Relaxed surfaces of Cu3Ga3Al2P2Se6 (I-43m)

Miller indices refer to the conventional cell with roughly a = 11.0 Å. A slab's termination, or an adsorbate's site, needn't be the most stable one. Unless it was free, the lattice is the bulk crystal's, which may come from another functional.

A (110) slab (8 Al, 12 Cu, 12 Ga, 8 P and 24 Se atoms), relaxed in r2SCAN+rVV10 with the first 32 atoms held:
64
Lattice="9.5717 0 0 -3.1906 9.0243 0 0 0 27.9034" pbc="T T F"
P 2.438 0 11.028
Al 4.847 0 11.028
Ga 1.544 2.183 11.028
P -0.813 2.298 11.028
Se 5.556 4.525 11.028
Al -1.616 4.57 11.028
Se 2.414 6.747 11.028
Ga 4.838 6.841 11.028
Ga 8.028 1.091 12.918
Ga -1.647 7.933 12.918
Se 5.605 1.139 13
Se 2.396 3.388 12.952
Cu 4.786 3.384 12.982
Cu 1.595 5.64 12.982
Se -0.795 5.664 13
P 5.569 7.875 13.018
Cu 4.786 0 14.935
Al 1.575 2.227 14.885
Se 8.747 2.25 14.924
Cu -1.595 4.512 14.935
Se 5.586 4.484 14.947
Se 2.366 6.762 14.947
Se -0.795 8.996 14.924
Al 4.765 6.739 14.986
Cu 7.976 1.128 16.889
Se 5.586 1.152 16.871
P 2.378 3.363 16.853
Se -0.776 5.651 16.871
Cu -1.595 7.896 16.889
Se 5.586 7.9 16.919
Ga 4.734 3.421 16.953
Ga 1.647 5.604 16.953
Se 5.523 4.448 6.696
Se 2.353 6.69 6.696
Se 8.683 2.18 7.075
Se -0.839 8.914 7.075
Al 4.461 6.309 7.561
Al 1.356 1.917 7.686
Cu 7.6 4.248 7.702
Cu 1.471 8.581 7.702
Cu 4.95 3.662 8.855
Cu 1.803 5.888 8.855
Ga 7.973 1.071 9.133
Se 5.557 1.226 9.074
Se 2.435 3.443 9.105
Se -0.696 5.648 9.074
P 5.551 7.85 9.054
Ga -1.648 7.875 9.133
Se 2.381 0.034 18.839
Se -0.761 2.256 18.839
P 5.652 4.557 18.815
P 2.412 6.848 18.815
Al 4.776 0.076 18.874
Ga 1.667 2.357 18.893
Al -1.521 4.529 18.874
Ga 4.79 6.773 18.943
Cu 7.742 0.745 20.271
Ga 4.537 3.206 20.312
Ga 1.51 5.347 20.312
Cu -1.878 7.547 20.271
Se 5.509 1.115 20.912
Se -0.786 5.565 20.912
P 2.346 3.318 20.964
Se 5.479 7.748 20.964

A (110) slab (8 Al, 12 Cu, 12 Ga, 8 P and 24 Se atoms), relaxed in r2SCAN+rVV10:
64
Lattice="9.5717 0 0 -3.1906 9.0243 0 0 0 29.7705" pbc="T T F"
Se 2.286 6.57 6.875
Se 5.661 4.468 7.067
Al 4.523 6.374 7.55
Cu 2.087 8.587 7.793
Se -0.802 5.542 8.804
P 2.322 3.347 8.858
Se 5.606 7.932 9.011
Se 5.566 1.322 9.124
Ga 4.598 3.605 9.059
Ga 1.597 5.531 9.109
Cu -1.658 7.562 9.503
Cu 7.809 0.941 9.557
Ga 1.734 2.491 10.909
Al -1.534 4.613 10.884
P 2.368 6.856 10.945
Se 2.378 0.118 10.977
Al 4.767 0.091 11.044
Se -0.705 2.358 11.035
P 5.63 4.561 10.977
Ga 4.722 6.73 11.031
Cu 7.982 1.195 12.927
Ga 4.742 3.49 12.879
Se -0.769 5.707 12.897
Ga 1.657 5.655 12.856
Cu -1.582 7.952 12.907
Se 5.595 7.968 12.908
Se 5.593 1.215 12.994
P 2.393 3.42 12.978
Cu -1.586 4.575 14.835
Al 4.769 6.795 14.844
Se 2.406 0.031 14.883
Cu 4.795 0.063 14.935
Al 1.579 2.283 14.926
Se 8.75 2.31 14.906
Se 5.597 4.543 14.888
Se 2.369 6.822 14.864
Se -0.788 5.727 16.777
Cu 1.6 5.708 16.844
P 5.584 7.932 16.793
Ga 8.038 1.142 16.914
Se 5.612 1.195 16.873
Cu 4.8 3.439 16.864
Se 2.405 3.456 16.862
Ga -1.639 8.002 16.891
Ga 1.532 2.218 18.74
Al -1.614 4.603 18.727
Se 2.486 6.87 18.735
P 2.44 0.049 18.794
P -0.823 2.344 18.825
Se 5.568 4.63 18.793
Al 4.848 0.101 18.887
Ga 4.925 7.003 18.862
Cu 1.427 5.453 20.213
Cu 4.723 3.05 20.267
Se -0.816 5.834 20.647
Ga 7.978 1.019 20.662
Ga -1.783 8.117 20.712
Se 2.416 3.42 20.76
P 5.513 7.859 20.912
Se 5.579 1.03 20.967
Cu -1.104 4.075 21.977
Al 1.332 1.862 22.221
Se -0.721 8.98 22.703
Se 8.667 2.058 22.896

A (100) slab (8 Al, 12 Cu, 12 Ga, 8 P and 24 Se atoms), relaxed in r2SCAN+rVV10:
64
Lattice="11.0524 0 0 0 11.0524 0 0 0 25.3717" pbc="T T F"
Se 9.526 0.186 7.605
Ga 0.819 0.212 7.914
Se 1.995 9.198 8.118
Se 4.429 1.702 8.184
Al 2.161 2.24 8.333
Al 8.788 9.141 8.324
Se 1.356 4.435 8.375
P 6.412 4.817 8.452
P 4.738 6.328 8.465
Se 9.746 7.042 8.474
Se 6.487 9.668 8.505
Cu 4.042 10.464 8.537
Ga 5.591 3.101 9.837
Ga 3.052 5.46 9.846
Ga 8.087 5.755 9.813
Cu 0.354 8.385 9.808
Ga 5.502 7.976 9.941
Cu 8.064 10.878 9.947
Cu 0.453 3.147 10.122
Cu 2.192 10.421 10.152
Se 9.643 4.268 11.1
Se 6.887 1.483 11.185
Se 1.516 6.805 11.229
Se 9.763 9.675 11.174
Se 1.422 1.336 11.267
Se 4.232 9.632 11.304
P 4.098 4.029 11.41
P 6.969 6.988 11.472
Al 8.335 2.863 12.499
Cu 0.058 5.459 12.624
Ga 5.485 5.511 12.566
Al 2.852 8.202 12.609
Cu 5.584 0.07 12.696
Al 8.378 8.38 12.71
Ga 11.012 0.019 12.753
Al 2.809 2.666 12.82
P 1.442 9.594 13.847
P 9.624 1.501 13.909
Se 9.758 6.95 14.015
Se 1.361 4.046 14.135
Se 6.948 4.193 14.051
Se 4.236 6.906 14.145
Se 7.042 9.777 14.091
Se 4.116 1.261 14.22
Cu 5.979 2.383 15.196
Cu 7.716 6.161 15.166
Cu 2.54 5.701 15.374
Ga 11.028 8.606 15.378
Ga 8.579 0.069 15.473
Ga 0.065 2.429 15.481
Cu 5.88 8.196 15.51
Ga 2.56 10.827 15.506
Cu 9.568 6.118 16.78
Se 0.961 6.914 16.813
Se 4.22 9.54 16.844
P 0.886 0.713 16.867
Se 6.882 1.095 16.944
P 10.265 10.254 16.854
Al 7.687 3.289 16.985
Al 3.261 7.442 16.997
Se 9.955 3.828 17.134
Se 7.521 7.384 17.201
Ga 6.346 5.318 17.404
Se 3.999 5.344 17.714

A (211) slab (12 Al, 18 Cu, 18 Ga, 12 P and 36 Se atoms), relaxed in r2SCAN+rVV10 with the first 40 atoms held:
96
Lattice="9.5717 0 0 0 15.6305 0 0 0 27.6764" pbc="T T F"
P 5.569 1.99 11.524
Se 5.586 5.891 11.55
Cu 7.976 5.861 11.546
Se 5.586 9.739 11.55
Cu 7.976 9.769 11.546
P 5.569 13.64 11.524
Ga 7.925 1.89 11.582
Ga 7.925 13.74 11.582
Se 8.777 3.896 12.646
Se 8.777 11.734 12.646
Al 1.657 0 12.674
P 8.819 0 12.674
Cu 1.595 3.908 12.674
Al 1.575 7.815 12.732
Se 8.747 7.815 12.687
Cu 1.595 11.723 12.674
Ga 4.838 1.89 13.765
Se 2.414 1.972 13.812
Se 2.396 5.843 13.825
Cu 4.786 5.861 13.802
Se 2.396 9.788 13.825
Cu 4.786 9.769 13.802
Se 2.414 13.658 13.812
Ga 4.838 13.74 13.765
Ga 7.925 0 14.856
Se 5.556 3.896 14.923
Al 7.956 3.857 14.901
Se 5.605 7.815 14.908
Se 5.556 11.734 14.923
Al 7.956 11.773 14.901
P 5.569 0 14.972
Ga 8.028 7.815 15.003
P 8.759 5.825 16.037
P 8.759 9.806 16.037
Se 8.777 1.924 16.062
Cu 1.595 1.954 16.058
Ga 1.544 5.925 16.094
Ga 1.544 9.706 16.094
Cu 1.595 13.677 16.058
Se 8.777 13.707 16.062
Se 5.264 11.638 7.948
Se 5.368 3.801 8.033
Ga 4.379 5.993 7.978
Se 5.435 0.06 8.089
P 5.542 7.977 8.122
Al 7.602 0.016 8.723
Cu 7.567 4.06 8.691
Cu 7.401 11.764 8.678
Ga 2.044 5.958 9.013
Al 7.659 7.66 9.034
Se 8.743 9.825 9.116
Se 8.75 2.03 9.211
Se 9.063 5.788 9.151
Se 8.741 13.633 9.207
Cu 1.425 2.034 9.832
Cu 1.396 13.687 9.821
Ga 1.414 9.725 9.865
Al 4.929 11.677 10.198
Ga 4.727 7.899 10.322
Se 2.436 0.03 10.369
Al 4.817 3.912 10.377
Se 2.42 4.008 10.449
Se 2.439 11.739 10.417
Ga 4.885 15.62 10.44
P 2.376 7.773 10.519
Se 2.363 0.031 17.096
Se 2.421 11.68 17.07
Se 2.297 3.913 17.204
P 2.432 7.815 17.214
Al 4.824 7.892 17.183
Cu 4.808 11.928 17.225
Cu 4.724 3.774 17.297
Al 4.701 15.47 17.268
Se 5.748 5.87 18.103
Se 5.814 9.868 18.118
Se 5.854 1.783 18.21
Cu 8.38 1.83 18.448
Ga 8.226 5.984 18.369
Ga 8.297 9.692 18.388
Cu 8.704 13.733 18.416
Se 5.011 13.659 18.849
Ga 1.507 7.819 19.45
Al 1.742 11.751 19.405
Ga 4.092 2.637 19.49
Ga 1.81 15.55 19.503
Al 1.355 3.881 19.551
Se 8.572 3.932 19.563
Cu 4.131 5.32 19.576
P 8.767 7.817 19.642
Se 8.892 11.718 19.566
Cu 4.278 9.775 19.724
Se 9.007 15.61 19.742
P 3.043 13.635 20.193
P 2.314 2.021 20.647
Se 2.243 5.807 20.727
Se 2.304 9.755 20.745
